Relaxed structures: I4/mmm In(101) on P6/mmm CoSn(0001)

7 cells of In(101) on 3 of CoSn(0001), with [12-1] along [1-100]; the film is strained by +3.5% and +2.9% in the plane and −5.5% along its normal. The learned potential PET-MAD placed the film on the substrate, for up to three pairs of terminations. DFT then relaxed up to 6 Å on each side of the interface, with the rest of the substrate held and the rest of the film rigid, and the same atoms of each slab alone.

The interface (Co27In35Sn27), relaxed in r2SCAN+rVV10:
89
Lattice="0 9.0603 0 -7.8464 -4.5301 0 0 0 38.4" pbc="T T F"
Sn -5.23 -3.017 7.664
Sn -2.616 -1.507 7.663
Sn -7.846 1.513 7.664
Sn -2.615 1.513 7.664
Sn -5.231 3.023 7.663
Sn 0 3.023 7.663
Co -6.541 -2.266 9.801
Co -3.925 -2.262 9.802
Sn -5.233 0 9.763
Co -2.617 0.002 9.801
Sn -0.002 0 9.763
Co -6.54 2.268 9.802
Co -3.925 2.264 9.801
Co -1.309 2.268 9.802
Co -5.232 4.532 9.801
Sn -2.618 4.53 9.763
Co -0.002 4.532 9.801
Co -1.31 6.794 9.801
Sn -5.23 -3.019 11.881
Sn -2.615 -1.507 11.882
Sn -7.845 1.511 11.881
Sn -2.614 1.511 11.881
Sn -5.23 3.023 11.882
Sn 0.001 3.023 11.882
Co -6.544 -2.261 13.966
Co -3.929 -2.255 13.963
Sn -5.236 0.006 13.974
Co -2.619 0.005 13.965
Sn -0.002 0.004 13.974
Co -6.541 2.268 13.963
Co -3.926 2.27 13.966
Co -1.31 2.266 13.964
Co -5.229 4.537 13.963
Sn -2.618 4.536 13.973
Co -0.006 4.536 13.963
Co -1.315 6.802 13.968
Sn -5.24 -3.009 16.05
Sn -2.622 1.518 16.05
Sn -5.239 3.033 16.048
Sn -2.634 -1.497 16.055
Sn -0.013 3.031 16.05
Sn -0.01 6.052 16.051
Co -6.557 -2.26 18.107
Co -3.951 -2.24 18.117
Co -2.644 0.017 18.119
Co -6.551 2.286 18.104
Co -3.926 2.29 18.104
Co -1.328 2.282 18.11
Co -5.252 4.548 18.105
Co -0.019 4.544 18.109
Co -1.332 6.815 18.103
Sn -5.254 0.02 18.202
Sn -0.022 0.017 18.203
Sn -2.635 4.552 18.203
In -5.252 3.041 20.232
In -0.022 3.055 20.237
In -0.036 6.083 20.21
In -5.243 -3.006 20.262
In -2.646 -1.498 20.267
In -2.632 1.508 20.26
In -2.526 5.127 22.658
In -0.531 8.531 22.653
In -6.348 -1.69 22.929
In -4.466 1.633 22.851
In -7.404 1.095 23.032
In -1.495 2.328 23.007
In -5.429 4.491 23.056
In -3.431 -1.13 23.241
In -5.387 -0.772 25.857
In -2.024 -0.125 25.857
In -7.629 1.817 25.857
In -4.266 2.464 25.857
In -0.903 3.111 25.857
In -6.508 5.053 25.857
In -3.145 5.7 25.857
In -5.026 -2.736 28.361
In -7.268 -0.147 28.361
In -3.906 0.5 28.361
In -0.543 1.147 28.361
In -6.147 3.089 28.361
In -2.785 3.736 28.361
In -1.664 6.972 28.361
In -6.906 -2.097 30.985
In -3.543 -1.45 30.985
In -5.785 1.139 30.985
In -2.423 1.786 30.985
In -4.665 4.375 30.985
In -1.302 5.022 30.985
In -0.181 8.258 30.985

The strained slab of I4/mmm In(101) alone (In35), relaxed in r2SCAN+rVV10:
35
Lattice="0 9.0603 0 -7.8464 -4.5301 0 0 0 24" pbc="T T F"
In -4.503 -1.922 6.866
In -6.745 0.666 6.866
In -3.383 1.314 6.866
In -0.02 1.961 6.866
In -5.624 3.902 6.866
In -2.262 4.549 6.866
In -1.141 7.785 6.866
In -6.527 -1.326 9.449
In -3.165 -0.679 9.449
In -5.407 1.909 9.449
In -2.044 2.557 9.449
In -7.648 4.498 9.449
In -4.286 5.145 9.449
In -0.923 5.792 9.449
In -6.242 -3.344 11.997
In -5.122 -0.108 11.997
In -1.759 0.539 11.997
In -7.363 2.481 11.997
In -4.001 3.128 11.997
In -0.638 3.775 11.997
In -2.88 6.364 11.997
In -4.761 -2.072 14.501
In -7.003 0.517 14.501
In -3.64 1.164 14.501
In -0.277 1.811 14.501
In -5.882 3.753 14.501
In -2.519 4.4 14.501
In -1.398 7.636 14.501
In -6.641 -1.433 17.125
In -3.278 -0.786 17.125
In -5.52 1.803 17.125
In -2.157 2.45 17.125
In -7.762 4.392 17.125
In -4.399 5.039 17.125
In -1.036 5.686 17.125

The interface (Co27In35Sn27), relaxed in r2SCAN+rVV10:
89
Lattice="0 9.0603 0 -7.8464 -4.5301 0 0 0 38.4" pbc="T T F"
Sn -5.23 3.019 7.096
Sn 0.001 3.019 7.096
Sn -2.615 7.549 7.096
Sn -5.23 0 8.869
Sn 0.001 0 8.869
Sn -2.615 4.53 8.869
Co -6.473 -2.304 9.085
Co -3.99 -2.303 9.084
Co -2.615 0.074 9.084
Co -6.606 2.228 9.084
Co -3.857 2.226 9.085
Co -1.375 2.228 9.084
Co -5.231 4.604 9.084
Co 0 4.604 9.084
Co -1.242 6.756 9.085
Sn -7.846 -1.509 11.095
Sn -2.615 -1.509 11.095
Sn -5.23 3.022 11.095
Sn -5.23 -3.019 11.189
Sn -2.615 1.511 11.189
Sn 0.001 6.041 11.189
Co -6.539 -2.265 13.227
Co -3.923 -2.265 13.227
Sn -5.231 0 13.227
Co -2.615 0 13.227
Sn 0 0 13.227
Co -6.539 2.265 13.227
Co -3.923 2.265 13.227
Co -1.308 2.265 13.227
Co -5.231 4.53 13.227
Sn -2.615 4.53 13.227
Co 0 4.53 13.227
Co -1.308 6.795 13.227
Sn -2.619 -1.508 15.316
Sn -2.614 1.511 15.315
Sn -5.231 3.019 15.32
Sn 0.001 3.008 15.323
Sn -5.226 6.036 15.314
Sn -0.002 6.039 15.31
Co -6.525 -2.266 17.383
Sn -5.226 -0.004 17.441
Co -2.619 0 17.376
Co -6.536 2.263 17.373
Co -3.919 2.272 17.384
Co -1.312 2.256 17.404
Co -5.208 4.526 17.389
Co -0.011 4.52 17.372
Co -3.916 6.786 17.392
Co -1.32 6.785 17.374
Sn -7.843 4.529 17.46
Sn -2.609 4.525 17.458
Sn -7.83 1.498 19.426
In -7.801 -1.504 19.535
In -2.607 -1.485 19.535
Sn -2.655 1.499 19.488
In -5.225 3.016 19.547
Sn -5.225 6.022 19.485
In -7.801 4.494 20.98
In -5.338 0.223 21.204
In -1.378 2.468 22.141
In -1.202 5.897 22.078
In -4.027 6.706 22.228
In -5.354 3.133 22.591
In -6.574 -2.424 23.636
In -3.231 0.377 23.579
In -6.844 0.645 23.87
In -2.998 4.205 23.873
In -0.319 8.32 23.866
In -7.808 -3.217 26.266
In -5.566 -0.628 26.266
In -3.324 1.96 26.266
In -6.687 2.608 26.266
In -1.082 4.549 26.266
In -4.445 5.196 26.266
In -2.203 7.785 26.266
In -4.046 -1.923 28.77
In -7.409 -1.275 28.77
In -1.804 0.666 28.77
In -5.167 1.313 28.77
In -2.925 3.902 28.77
In -6.287 4.549 28.77
In -0.683 6.491 28.77
In -5.901 -2.564 31.394
In -3.659 0.025 31.394
In -7.022 0.672 31.394
In -1.417 2.614 31.394
In -4.78 3.261 31.394
In -2.538 5.849 31.394
In -0.296 8.438 31.394
